Relaxed point defects in MgIn2N2 (P63/mmc)

Each is one defect in a periodic cell, named by the atoms that it adds and removes. Nearby atoms may have rearranged, and its site needn't be the most stable one. Unless it was free, the lattice is the bulk crystal's, which may come from another functional.

One interstitial In atom (In37Mg18N36, charge +1), relaxed in r2SCAN:
91
Lattice="9.9135 0 0 4.9568 8.5853 0 0 0 15.3785" pbc="T T T"
N 9.91 2.009 1.062
N 6.695 7.577 1.063
N 13.128 7.58 1.069
N 6.551 1.943 1.248
N 4.958 4.701 1.247
N 3.355 1.938 1.254
N 8.266 4.773 1.28
N 11.559 4.772 1.289
N 9.912 7.626 1.291
In 1.678 0.968 2.072
In 8.227 0.971 2.071
In 4.955 6.639 2.068
In 4.955 0.939 2.432
In 3.29 3.822 2.432
In 6.623 3.824 2.431
In 9.91 3.792 2.412
In 8.239 6.686 2.413
In 11.581 6.686 2.417
In 4.954 8.58 3.842
In 4.955 0.938 5.254
In 3.29 3.821 5.254
In 6.624 3.823 5.255
In 9.91 3.792 5.273
In 8.239 6.685 5.273
In 11.582 6.686 5.269
In 1.677 0.968 5.615
In 8.229 0.971 5.615
In 4.955 6.638 5.616
N 3.355 1.938 6.431
N 6.552 1.942 6.437
N 4.958 4.7 6.438
N 8.267 4.773 6.405
N 11.56 4.771 6.396
N 9.912 7.626 6.394
N 9.91 2.011 6.623
N 6.695 7.576 6.622
N 13.13 7.58 6.617
Mg 4.958 2.862 7.713
Mg 9.914 5.724 7.714
Mg 8.292 2.946 7.789
Mg 11.539 2.944 7.787
Mg 6.697 5.708 7.789
Mg 13.133 5.708 7.787
Mg 8.318 8.522 7.787
Mg 11.51 8.521 7.786
Mg 0.001 0.001 7.878
N 4.959 0.942 9.003
N 1.663 0.961 9.034
N 8.258 0.96 9.035
N 3.294 3.826 9.003
N 6.624 3.826 9.008
N 9.917 3.851 9.044
N 4.959 6.674 9.035
N 8.293 6.665 9.043
N 11.538 6.663 9.04
In 3.314 1.914 10.145
In 6.608 1.913 10.145
In 4.959 4.768 10.145
In 9.918 1.925 10.157
In 8.273 4.778 10.175
In 11.562 4.778 10.175
In 6.625 7.629 10.157
In 9.917 7.626 10.175
In 13.207 7.627 10.157
In 3.314 1.915 12.918
In 6.607 1.913 12.918
In 9.918 1.926 12.906
In 4.958 4.769 12.919
In 8.273 4.779 12.889
In 11.561 4.778 12.889
In 6.625 7.629 12.907
In 9.917 7.627 12.889
In 13.207 7.628 12.908
N 1.663 0.962 14.029
N 8.258 0.961 14.029
N 9.916 3.851 14.02
N 4.959 6.674 14.03
N 8.293 6.665 14.021
N 11.538 6.663 14.024
N 4.959 0.942 14.061
N 3.293 3.826 14.06
N 6.624 3.826 14.056
Mg 9.916 0.007 15.185
Mg 8.29 2.945 15.275
Mg 11.539 2.944 15.277
Mg 6.697 5.709 15.274
Mg 13.132 5.708 15.277
Mg 8.318 8.522 15.277
Mg 11.509 8.521 15.278
Mg 4.957 2.863 15.35
Mg 9.914 5.725 15.35

One interstitial In atom (In37Mg18N36, charge +3), relaxed in r2SCAN:
91
Lattice="9.9135 0 0 4.9568 8.5853 0 0 0 15.3785" pbc="T T T"
N 3.301 1.906 1.213
N 6.655 1.936 1.243
N 9.854 1.941 1.242
N 5.004 4.798 1.242
N 11.509 4.802 1.242
N 6.609 7.562 1.242
N 9.913 7.565 1.242
N 8.255 4.765 1.297
N 13.217 7.631 1.275
In 1.521 0.877 2.142
In 5.077 0.876 2.152
In 3.299 3.959 2.152
In 8.257 0.947 2.423
In 6.616 3.82 2.435
In 9.896 3.823 2.435
In 4.95 6.677 2.423
In 8.26 6.657 2.435
In 11.568 6.679 2.424
In 3.294 1.903 3.838
In 6.618 3.822 5.247
In 9.898 3.824 5.247
In 8.26 6.659 5.248
In 8.258 0.948 5.26
In 4.95 6.678 5.259
In 11.568 6.68 5.259
In 1.525 0.88 5.54
In 5.075 0.88 5.53
In 3.3 3.956 5.53
N 6.657 1.936 6.439
N 9.856 1.942 6.439
N 5.005 4.798 6.439
N 8.257 4.767 6.385
N 11.512 4.803 6.44
N 6.608 7.564 6.439
N 9.914 7.568 6.44
N 13.217 7.632 6.407
N 3.302 1.907 6.475
Mg 8.263 2.879 7.724
Mg 6.622 5.718 7.724
Mg 9.905 5.719 7.725
Mg 5.009 2.894 7.795
Mg 11.52 2.895 7.797
Mg 13.221 5.802 7.802
Mg 8.266 8.532 7.797
Mg 14.805 8.55 7.805
Mg 11.633 8.554 7.802
N 8.263 0.947 9.012
N 1.646 0.953 8.986
N 4.967 0.953 8.988
N 3.306 3.828 8.987
N 6.614 3.822 9
N 9.913 3.822 8.999
N 4.949 6.687 9.012
N 8.264 6.677 8.999
N 11.578 6.687 9.011
In 3.307 1.912 10.137
In 9.913 1.912 10.149
In 4.961 4.778 10.15
In 8.265 4.775 10.145
In 6.61 7.633 10.149
In 9.92 7.632 10.15
In 6.616 1.912 10.15
In 11.568 4.779 10.15
In 13.22 7.636 10.177
In 3.306 1.91 12.926
In 6.615 1.91 12.91
In 9.912 1.911 12.911
In 4.96 4.776 12.91
In 8.264 4.774 12.913
In 11.567 4.778 12.911
In 6.608 7.632 12.911
In 9.919 7.631 12.911
In 13.219 7.634 12.882
N 8.262 0.945 14.048
N 4.947 6.685 14.048
N 11.578 6.686 14.05
N 1.644 0.951 14.076
N 4.966 0.951 14.075
N 3.305 3.826 14.075
N 6.614 3.82 14.06
N 9.911 3.821 14.062
N 8.263 6.676 14.062
Mg 5.008 2.892 15.266
Mg 8.26 2.878 15.336
Mg 11.517 2.895 15.266
Mg 6.622 5.715 15.336
Mg 9.903 5.717 15.335
Mg 13.223 5.802 15.258
Mg 8.263 8.526 15.266
Mg 11.632 8.551 15.258
Mg 14.803 8.551 15.254

One interstitial In atom (In37Mg18N36, charge -1), loosely relaxed in r2SCAN:
91
Lattice="9.9135 0 0 4.9568 8.5853 0 0 0 15.3785" pbc="T T T"
N 9.915 2.001 1.109
N 6.684 7.592 1.115
N 13.153 7.597 1.121
N 3.376 1.944 1.178
N 6.527 1.933 1.166
N 4.944 4.687 1.159
N 8.254 4.768 1.289
N 11.567 4.776 1.272
N 9.916 7.624 1.269
In 1.737 1.015 2.169
In 8.171 1.036 2.176
In 4.972 6.556 2.179
In 4.948 0.948 2.412
In 3.3 3.809 2.416
In 6.596 3.808 2.431
In 9.913 3.803 2.419
In 8.242 6.687 2.42
In 11.588 6.69 2.414
In 9.908 -0.001 3.841
In 4.948 0.946 5.272
In 3.3 3.807 5.269
In 6.595 3.807 5.255
In 9.912 3.803 5.264
In 8.241 6.686 5.264
In 11.588 6.689 5.272
In 1.735 1.012 5.52
In 8.172 1.035 5.51
In 4.973 6.549 5.502
N 8.254 4.767 6.396
N 11.567 4.774 6.413
N 9.916 7.622 6.416
N 3.375 1.941 6.506
N 6.527 1.932 6.518
N 4.943 4.683 6.529
N 9.914 2.002 6.576
N 6.683 7.589 6.571
N 13.156 7.595 6.563
Mg 4.956 2.859 7.723
Mg 9.917 5.727 7.696
Mg 8.278 2.924 7.759
Mg 11.548 2.924 7.761
Mg 6.665 5.707 7.756
Mg 13.165 5.707 7.754
Mg 8.304 8.539 7.759
Mg 11.525 8.544 7.753
Mg 4.953 8.579 7.763
N 4.957 0.939 9.03
N 1.658 0.958 9.024
N 8.263 0.958 9.025
N 3.29 3.823 9.031
N 6.626 3.825 9.028
N 9.914 3.845 9.032
N 4.96 6.677 9.028
N 8.283 6.665 9.03
N 11.549 6.668 9.033
In 3.305 1.908 10.142
In 6.614 1.908 10.14
In 9.918 1.915 10.14
In 4.959 4.773 10.139
In 6.617 7.633 10.142
In 13.217 7.632 10.143
In 8.273 4.778 10.16
In 11.559 4.779 10.161
In 9.917 7.622 10.16
In 3.305 1.908 12.923
In 6.614 1.908 12.925
In 9.918 1.916 12.924
In 4.958 4.776 12.924
In 8.273 4.78 12.905
In 11.561 4.78 12.904
In 6.617 7.634 12.923
In 9.918 7.624 12.903
In 13.218 7.633 12.923
N 4.958 0.94 14.034
N 1.658 0.959 14.04
N 8.264 0.96 14.038
N 3.292 3.824 14.033
N 6.625 3.826 14.036
N 9.915 3.846 14.032
N 4.961 6.679 14.037
N 8.285 6.667 14.033
N 11.549 6.669 14.031
Mg 9.912 0.002 15.303
Mg 4.956 2.862 15.341
Mg 8.277 2.924 15.304
Mg 11.55 2.924 15.303
Mg 6.667 5.709 15.307
Mg 13.164 5.709 15.309
Mg 8.304 8.541 15.305
Mg 11.525 8.545 15.31
Mg 9.917 5.728 15.368

One interstitial In atom (In37Mg18N36, charge -3), loosely relaxed in r2SCAN:
91
Lattice="9.9135 0 0 4.9568 8.5853 0 0 0 15.3785" pbc="T T T"
Mg 6.641 0.073 0.076
Mg 8.202 2.795 0.08
N 9.957 1.926 1.129
N 3.239 1.958 1.085
N 4.838 4.817 1.079
N 8.325 4.79 1.101
N 9.951 7.573 1.122
N 6.444 1.99 1.224
N 6.655 7.623 1.198
N 13.214 7.597 1.167
N 11.55 4.768 1.252
In 4.665 0.807 2.321
In 6.573 4.237 2.286
In 1.765 0.936 2.424
In 3.296 3.805 2.35
In 9.86 3.776 2.378
In 5.029 6.622 2.409
In 8.298 6.684 2.405
In 11.575 6.691 2.376
In 8.924 0.595 2.59
In 6.851 1.926 3.503
In 1.736 0.911 5.211
In 3.372 3.768 5.223
In 9.936 3.763 5.21
In 4.996 6.614 5.242
In 11.634 6.64 5.233
In 8.313 6.656 5.205
In 5.025 0.909 5.342
In 6.652 3.799 5.439
In 8.35 0.845 5.509
N 3.38 1.885 6.435
N 10.009 1.878 6.45
N 11.617 4.719 6.377
N 8.332 4.759 6.443
N 6.657 7.593 6.397
N 9.982 7.577 6.425
N 4.977 4.719 6.484
N 13.262 7.515 6.523
N 6.698 1.861 6.69
Mg 1.708 2.82 7.648
Mg 9.965 5.685 7.649
Mg 5.007 2.813 7.728
Mg 8.334 2.834 7.745
Mg 3.357 5.666 7.674
Mg 6.668 5.712 7.705
Mg 5.062 8.514 7.721
Mg 8.313 8.539 7.681
Mg 11.605 8.521 7.747
N 1.713 0.915 8.98
N 4.992 0.904 9.038
N 8.347 0.905 9.049
N 3.35 3.781 8.989
N 6.669 3.808 9.043
N 9.966 3.782 8.981
N 5.028 6.646 9.007
N 8.32 6.648 8.98
N 11.61 6.638 9.003
In 3.347 1.876 10.125
In 6.668 1.874 10.126
In 9.989 1.878 10.134
In 5.005 4.741 10.129
In 11.613 4.731 10.106
In 8.329 4.751 10.137
In 6.681 7.599 10.108
In 9.962 7.584 10.141
In 13.278 7.582 10.133
In 3.311 1.913 12.904
In 6.613 1.917 12.922
In 9.91 1.919 12.93
In 4.96 4.778 12.913
In 8.288 4.752 12.927
In 11.587 4.768 12.872
In 6.623 7.64 12.853
In 9.952 7.63 12.926
In 13.218 7.647 12.925
N 1.659 0.93 13.984
N 4.958 0.952 14.008
N 3.303 3.82 13.989
N 6.614 3.83 14.021
N 9.96 3.827 14.004
N 11.592 6.648 14.012
N 4.989 6.707 13.992
N 8.261 6.691 13.983
N 8.257 0.964 14.05
Mg 0.033 0 15.31
Mg 11.543 2.875 15.343
Mg 9.943 5.707 15.341
Mg 6.633 5.787 15.255
Mg 13.194 5.752 15.339
Mg 8.243 8.567 15.269
Mg 4.917 2.887 15.364

One interstitial In atom (In37Mg18N36, charge +2, atomic moments summing to 0.6 μB), loosely relaxed in r2SCAN:
91
Lattice="9.9135 0 0 4.9568 8.5853 0 0 0 15.3785" pbc="T T T"
N 6.653 1.932 1.237
N 9.863 1.945 1.226
N 5.001 4.8 1.234
N 11.501 4.801 1.219
N 6.618 7.565 1.221
N 9.905 7.558 1.217
N 3.304 1.911 1.263
N 8.251 4.761 1.298
N 13.224 7.638 1.279
In 5.121 0.835 2.216
In 1.491 0.856 2.19
In 3.288 4.027 2.224
In 8.263 0.961 2.428
In 6.607 3.817 2.431
In 9.902 3.824 2.427
In 4.96 6.68 2.428
In 8.261 6.661 2.427
In 11.572 6.684 2.429
In 3.301 1.905 3.827
In 6.609 3.817 5.247
In 9.901 3.823 5.249
In 4.96 6.68 5.249
In 11.574 6.685 5.247
In 8.263 0.961 5.25
In 8.26 6.661 5.25
In 1.517 0.873 5.503
In 5.092 0.859 5.479
In 3.292 3.986 5.473
N 6.65 1.931 6.439
N 9.867 1.942 6.449
N 4.998 4.797 6.44
N 8.253 4.762 6.383
N 13.224 7.638 6.399
N 3.302 1.907 6.479
N 11.508 4.8 6.451
N 6.617 7.57 6.452
N 9.907 7.565 6.453
Mg 8.26 2.875 7.714
Mg 6.617 5.718 7.714
Mg 9.906 5.72 7.715
Mg 4.989 2.883 7.765
Mg 11.533 2.888 7.771
Mg 13.22 5.793 7.785
Mg 8.266 8.543 7.773
Mg 11.625 8.556 7.786
Mg 14.813 8.554 7.791
N 8.262 0.946 9.009
N 1.645 0.951 8.996
N 4.967 0.951 8.994
N 3.306 3.828 8.994
N 6.611 3.819 8.993
N 9.911 3.821 8.999
N 4.948 6.685 9.01
N 8.264 6.674 9.001
N 11.58 6.687 9.01
In 3.307 1.91 10.134
In 6.614 1.913 10.145
In 9.913 1.913 10.145
In 4.961 4.774 10.145
In 8.262 4.771 10.141
In 11.566 4.777 10.145
In 6.611 7.63 10.146
In 9.919 7.63 10.145
In 13.22 7.635 10.17
In 3.306 1.911 12.928
In 6.61 1.912 12.918
In 9.915 1.913 12.917
In 4.959 4.772 12.918
In 8.261 4.771 12.916
In 11.567 4.774 12.918
In 6.611 7.633 12.917
In 9.916 7.633 12.918
In 13.22 7.636 12.884
N 8.262 0.945 14.046
N 4.946 6.686 14.045
N 11.581 6.688 14.045
N 1.648 0.953 14.075
N 4.962 0.954 14.075
N 3.306 3.823 14.075
N 6.611 3.819 14.065
N 9.91 3.82 14.058
N 8.262 6.673 14.056
Mg 4.99 2.884 15.307
Mg 8.259 2.875 15.343
Mg 11.531 2.891 15.3
Mg 6.618 5.717 15.343
Mg 9.903 5.718 15.341
Mg 13.22 5.795 15.271
Mg 8.265 8.539 15.297
Mg 11.627 8.554 15.27
Mg 14.81 8.553 15.265

One interstitial In atom (In37Mg18N36, charge -2, atomic moments summing to 0.4 μB), relaxed in r2SCAN:
91
Lattice="9.9135 0 0 4.9568 8.5853 0 0 0 15.3785" pbc="T T T"
Mg 9.919 5.727 0.006
N 3.373 1.944 1.15
N 9.907 2.003 1.09
N 6.681 7.578 1.105
N 13.162 7.595 1.127
N 6.532 1.935 1.158
N 4.944 4.695 1.166
N 8.253 4.766 1.293
N 11.56 4.773 1.265
N 9.915 7.623 1.262
In 1.75 1.016 2.133
In 8.152 1.026 2.222
In 4.965 6.555 2.245
In 4.96 0.953 2.436
In 3.304 3.815 2.437
In 6.59 3.806 2.442
In 9.916 3.791 2.427
In 8.244 6.693 2.428
In 11.605 6.702 2.443
In 0.073 0.077 3.842
In 4.965 0.949 5.247
In 3.303 3.821 5.248
In 6.59 3.808 5.246
In 11.606 6.702 5.244
In 9.916 3.794 5.259
In 8.244 6.69 5.258
In 4.962 6.549 5.437
In 8.15 1.02 5.464
In 1.749 1.015 5.55
N 8.253 4.766 6.395
N 11.559 4.772 6.423
N 9.914 7.622 6.424
N 3.375 1.943 6.529
N 6.533 1.936 6.527
N 4.944 4.692 6.525
N 9.905 2.002 6.593
N 6.679 7.576 6.577
N 13.163 7.593 6.562
Mg 4.954 2.861 7.712
Mg 8.275 2.92 7.745
Mg 6.66 5.707 7.739
Mg 9.919 5.727 7.68
Mg 13.164 5.709 7.733
Mg 11.523 8.54 7.739
Mg 14.858 8.574 7.742
Mg 11.543 2.931 7.756
Mg 8.31 8.533 7.753
N 4.958 0.934 9.038
N 1.656 0.955 9.032
N 8.258 0.954 9.034
N 3.289 3.826 9.035
N 6.626 3.826 9.032
N 9.911 3.845 9.042
N 4.957 6.676 9.035
N 8.284 6.663 9.037
N 11.548 6.667 9.035
In 3.305 1.908 10.144
In 6.611 1.907 10.143
In 9.915 1.912 10.141
In 4.957 4.772 10.142
In 6.615 7.63 10.142
In 13.214 7.63 10.144
In 8.271 4.779 10.166
In 11.557 4.781 10.166
In 9.917 7.618 10.166
In 3.305 1.909 12.92
In 6.611 1.908 12.921
In 9.915 1.913 12.922
In 4.957 4.773 12.921
In 8.271 4.779 12.898
In 11.558 4.782 12.898
In 6.615 7.63 12.922
In 9.918 7.618 12.898
In 13.215 7.63 12.921
N 4.959 0.934 14.026
N 1.656 0.955 14.03
N 8.259 0.955 14.029
N 3.29 3.828 14.03
N 6.625 3.826 14.033
N 9.911 3.847 14.021
N 4.958 6.676 14.03
N 8.285 6.662 14.027
N 11.548 6.668 14.03
Mg 8.275 2.92 15.318
Mg 11.544 2.932 15.307
Mg 6.661 5.708 15.325
Mg 13.164 5.711 15.332
Mg 8.31 8.534 15.309
Mg 11.523 8.541 15.326
Mg 14.858 8.577 15.321
Mg 4.954 2.863 15.353

One interstitial N atom (In36Mg18N37, charge +1, atomic moments summing to 1.4 μB), loosely relaxed in r2SCAN:
91
Lattice="9.9135 0 0 4.9568 8.5853 0 0 0 15.3785" pbc="T T T"
Mg 9.915 5.723 0.047
Mg 13.215 5.726 0.048
Mg 11.564 8.581 0.049
Mg 4.938 2.851 0.056
Mg 8.276 2.851 0.056
Mg 11.565 2.982 0.109
Mg 6.607 5.741 0.056
Mg 8.363 8.523 0.111
Mg 14.766 8.528 0.115
N 6.606 1.898 1.318
N 4.946 4.772 1.319
N 8.266 4.771 1.321
N 11.565 4.774 1.335
N 9.917 7.626 1.336
N 13.211 7.628 1.333
N 3.329 1.92 1.378
N 9.882 1.921 1.38
N 6.606 7.596 1.378
In 1.65 0.95 2.463
In 4.969 0.958 2.502
In 8.24 0.959 2.501
In 3.315 3.822 2.501
In 6.606 3.814 2.451
In 9.9 3.824 2.502
In 4.95 6.658 2.501
In 8.261 6.658 2.5
In 11.566 6.675 2.486
In 1.65 0.951 5.267
In 4.958 0.951 5.285
In 8.255 0.951 5.284
In 3.305 3.816 5.285
In 6.608 3.812 5.254
In 9.909 3.815 5.284
In 4.953 6.67 5.283
In 8.26 6.67 5.282
In 11.565 6.674 5.28
N 3.303 1.906 6.418
N 6.607 1.916 6.415
N 9.911 1.905 6.417
N 4.965 4.761 6.415
N 8.251 4.762 6.414
N 11.564 4.77 6.419
N 6.607 7.628 6.417
N 9.914 7.627 6.418
N 13.214 7.627 6.42
Mg 4.975 2.871 7.689
Mg 8.241 2.872 7.688
Mg 11.565 2.879 7.677
Mg 3.305 5.724 7.713
Mg 6.608 5.701 7.688
Mg 9.916 5.723 7.711
Mg 8.277 8.575 7.677
Mg 11.567 8.584 7.712
Mg 14.856 8.576 7.676
N 4.974 0.947 8.989
N 8.252 0.95 8.989
N 1.657 0.957 8.986
N 3.308 3.833 8.989
N 6.612 3.816 9.025
N 9.917 3.833 8.988
N 4.949 6.672 8.988
N 8.278 6.672 8.988
N 11.57 6.68 9.021
In 3.321 1.915 10.062
In 6.613 1.903 10.148
In 9.907 1.917 10.06
In 4.956 4.776 10.146
In 8.27 4.774 10.142
In 11.569 4.771 10.147
In 6.613 7.621 10.061
In 9.917 7.634 10.148
In 13.224 7.635 10.146
In 3.513 2.03 12.798
In 9.711 2.029 12.799
In 6.612 7.397 12.8
In 6.612 1.908 12.974
In 4.959 4.772 12.974
In 8.265 4.772 12.974
In 11.571 4.772 12.957
In 9.915 7.637 12.958
In 13.225 7.638 12.957
N 1.658 0.957 13.373
N 4.933 0.961 14.105
N 8.291 0.962 14.105
N 3.298 3.795 14.106
N 6.613 3.818 14.109
N 9.927 3.795 14.105
N 4.977 6.7 14.105
N 8.25 6.7 14.105
N 11.57 6.682 14.109
N 1.651 0.956 14.671

One interstitial N atom (In36Mg18N37, charge +3), loosely relaxed in r2SCAN:
91
Lattice="9.9135 0 0 4.9568 8.5853 0 0 0 15.3785" pbc="T T T"
N 9.911 1.898 0.713
N 3.272 1.893 1.304
N 6.636 1.895 1.301
N 8.27 4.732 1.298
N 11.547 4.734 1.304
N 4.951 4.757 1.296
N 6.59 7.643 1.296
N 9.91 7.619 1.282
N 13.229 7.649 1.299
N 9.917 1.899 1.926
In 4.957 0.945 2.416
In 8.255 6.665 2.407
In 11.569 6.669 2.415
In 3.305 3.803 2.464
In 6.596 3.805 2.462
In 4.951 6.656 2.46
In 1.934 0.774 2.624
In 7.982 0.784 2.623
In 9.908 4.138 2.625
In 4.954 0.946 5.266
In 3.306 3.806 5.266
In 6.597 3.807 5.267
In 4.952 6.656 5.265
In 8.254 6.664 5.275
In 11.567 6.665 5.266
In 1.649 0.94 5.38
In 8.255 0.942 5.378
In 9.907 3.808 5.381
N 3.313 1.9 6.406
N 6.594 1.902 6.407
N 9.91 1.896 6.431
N 4.952 4.757 6.395
N 8.245 4.765 6.41
N 11.573 4.766 6.407
N 6.604 7.605 6.41
N 9.91 7.619 6.376
N 13.215 7.607 6.407
Mg 1.67 2.864 7.75
Mg 4.957 2.86 7.704
Mg 8.238 2.867 7.75
Mg 3.312 5.711 7.704
Mg 6.6 5.711 7.706
Mg 9.912 5.74 7.73
Mg 4.956 8.55 7.749
Mg 8.283 8.563 7.73
Mg 11.545 8.565 7.73
N 1.653 0.946 8.997
N 4.959 0.938 8.994
N 8.262 0.946 8.998
N 3.306 3.809 8.988
N 6.608 3.81 8.99
N 9.913 3.808 8.995
N 4.958 6.669 8.991
N 8.271 6.675 8.996
N 11.56 6.675 8.994
In 3.309 1.899 10.119
In 6.608 1.901 10.122
In 4.958 4.763 10.124
In 8.262 4.766 10.122
In 11.567 4.766 10.119
In 6.613 7.622 10.124
In 13.218 7.622 10.122
In 9.915 1.901 10.15
In 9.916 7.624 10.156
In 3.328 1.9 12.906
In 6.593 1.898 12.906
In 9.918 1.904 12.947
In 4.962 4.768 12.902
In 8.261 4.786 12.906
In 11.574 4.786 12.906
In 6.626 7.614 12.907
In 9.916 7.627 12.946
In 13.207 7.611 12.907
N 1.667 0.95 14.075
N 8.253 0.944 14.075
N 4.959 0.96 14.088
N 3.324 3.821 14.063
N 6.597 3.819 14.062
N 9.921 3.82 14.074
N 4.959 6.656 14.063
N 8.256 6.668 14.089
N 11.577 6.668 14.089
Mg 1.824 2.953 15.276
Mg 8.088 2.953 15.284
Mg 9.917 5.713 15.336
Mg 4.956 8.378 15.285
Mg 8.261 8.583 15.336
Mg 11.57 8.581 15.339
Mg 4.959 2.873 15.351
Mg 3.319 5.709 15.352
Mg 6.599 5.709 15.351

One interstitial N atom (In36Mg18N37, charge -1), loosely relaxed in r2SCAN:
91
Lattice="9.9135 0 0 4.9568 8.5853 0 0 0 15.3785" pbc="T T T"
Mg 3.299 0.01 0.013
Mg 1.66 2.856 0.001
Mg 3.314 5.717 -0.001
Mg 6.597 5.726 0.012
Mg 9.916 5.725 0.002
N 9.964 1.958 1.189
N 4.964 4.74 1.249
N 13.198 7.558 1.174
N 3.34 1.911 1.257
N 6.615 1.9 1.286
N 8.261 4.776 1.289
N 11.567 4.767 1.291
N 6.594 7.643 1.297
N 9.911 7.626 1.28
In 8.291 0.932 2.217
In 4.948 0.947 2.435
In 3.318 3.806 2.43
In 6.602 3.828 2.431
In 9.919 3.804 2.432
In 8.25 6.688 2.44
In 11.58 6.679 2.428
In 1.616 0.968 2.463
In 4.924 6.703 2.459
N 9.351 0.254 3.841
In 4.95 0.946 5.25
In 1.619 0.968 5.223
In 4.926 6.701 5.227
In 8.251 6.688 5.245
In 3.319 3.806 5.255
In 6.603 3.827 5.254
In 9.92 3.804 5.254
In 11.581 6.679 5.257
In 8.293 0.931 5.467
N 3.342 1.91 6.429
N 6.617 1.899 6.398
N 4.965 4.739 6.437
N 8.262 4.776 6.396
N 11.568 4.767 6.394
N 6.595 7.643 6.389
N 9.912 7.626 6.405
N 9.965 1.957 6.496
N 13.2 7.558 6.511
Mg 3.3 0.009 7.673
Mg 1.662 2.856 7.685
Mg 4.955 2.865 7.689
Mg 8.296 2.9 7.72
Mg 3.314 5.717 7.687
Mg 6.599 5.725 7.673
Mg 9.916 5.725 7.684
Mg 11.55 8.535 7.72
Mg 5 8.557 7.726
N 1.672 0.947 9.008
N 4.973 0.949 8.998
N 8.278 0.952 9
N 3.309 3.818 9.001
N 6.627 3.811 8.994
N 9.917 3.832 9.012
N 4.981 6.674 9.013
N 8.266 6.679 8.98
N 11.558 6.674 9.017
In 3.322 1.908 10.135
In 6.626 1.904 10.133
In 9.93 1.911 10.133
In 4.971 4.764 10.135
In 8.267 4.783 10.138
In 11.573 4.77 10.142
In 6.631 7.627 10.143
In 9.908 7.629 10.14
In 13.229 7.627 10.134
In 3.322 1.908 12.929
In 6.625 1.904 12.931
In 9.929 1.911 12.93
In 4.97 4.764 12.93
In 8.265 4.783 12.926
In 11.572 4.771 12.922
In 6.631 7.627 12.921
In 9.908 7.629 12.924
In 13.228 7.627 12.931
N 11.557 6.674 14.047
N 1.671 0.947 14.056
N 4.972 0.949 14.066
N 8.278 0.952 14.064
N 3.308 3.818 14.063
N 6.626 3.812 14.07
N 9.916 3.832 14.052
N 4.98 6.674 14.051
N 8.265 6.679 14.084
Mg 8.295 2.902 15.344
Mg 11.548 8.535 15.344
Mg 4.999 8.558 15.338
Mg 4.954 2.865 15.375

One interstitial N atom (In36Mg18N37, charge -3), loosely relaxed in r2SCAN:
91
Lattice="9.9135 0 0 4.9568 8.5853 0 0 0 15.3785" pbc="T T T"
Mg 3.296 0.004 0.03
Mg 6.613 0.004 0.026
Mg 9.911 0.003 0.031
Mg 1.654 2.855 0.029
Mg 4.955 2.861 0.012
Mg 8.262 2.853 0.03
Mg 3.309 5.727 0.026
Mg 6.602 5.73 0.029
Mg 9.917 5.727 0.029
N 3.322 1.92 1.214
N 6.588 1.922 1.214
N 9.913 1.929 1.238
N 4.957 4.747 1.215
N 6.626 7.622 1.235
N 13.2 7.622 1.221
N 8.265 4.772 1.292
N 11.566 4.769 1.284
N 9.914 7.633 1.283
In 4.958 0.981 2.44
In 3.327 3.805 2.439
In 6.59 3.806 2.435
In 9.918 3.79 2.441
In 8.241 6.696 2.441
In 11.595 6.695 2.44
In 1.625 0.937 2.47
In 8.273 0.934 2.471
In 4.947 6.698 2.47
N 14.858 8.576 3.843
In 1.624 0.933 5.216
In 8.271 0.931 5.215
In 4.957 0.979 5.244
In 3.326 3.803 5.246
In 9.918 3.79 5.244
In 4.945 6.695 5.215
In 8.24 6.695 5.245
In 11.594 6.694 5.245
In 6.588 3.804 5.251
N 9.911 1.927 6.446
N 8.264 4.77 6.392
N 11.566 4.768 6.401
N 9.913 7.632 6.403
N 3.321 1.917 6.471
N 6.586 1.92 6.472
N 4.956 4.743 6.471
N 6.625 7.618 6.45
N 13.199 7.62 6.465
Mg 3.297 0.005 7.658
Mg 6.611 0.002 7.66
Mg 1.653 2.852 7.656
Mg 4.954 2.859 7.674
Mg 8.262 2.851 7.655
Mg 3.308 5.725 7.659
Mg 6.6 5.728 7.655
Mg 9.915 5.725 7.655
Mg 14.863 8.58 7.653
N 1.652 0.955 9.003
N 4.96 0.951 9.011
N 8.267 0.955 9.004
N 3.301 3.822 9.01
N 6.619 3.823 9.009
N 9.915 3.825 8.993
N 4.959 6.683 9.004
N 8.269 6.676 8.994
N 11.561 6.676 8.998
In 3.305 1.91 10.121
In 6.615 1.912 10.121
In 9.917 1.915 10.117
In 4.961 4.775 10.12
In 8.269 4.775 10.121
In 11.564 4.773 10.122
In 6.616 7.633 10.116
In 9.915 7.63 10.122
In 13.216 7.631 10.117
In 3.307 1.912 12.943
In 6.615 1.913 12.943
In 9.918 1.916 12.947
In 4.961 4.774 12.943
In 8.27 4.777 12.942
In 11.566 4.775 12.941
In 6.616 7.633 12.947
In 9.916 7.633 12.941
In 13.218 7.634 12.947
N 1.653 0.956 14.06
N 4.96 0.952 14.053
N 8.268 0.957 14.06
N 3.302 3.823 14.054
N 6.62 3.824 14.056
N 9.917 3.826 14.07
N 4.96 6.683 14.06
N 8.27 6.678 14.07
N 11.562 6.678 14.066
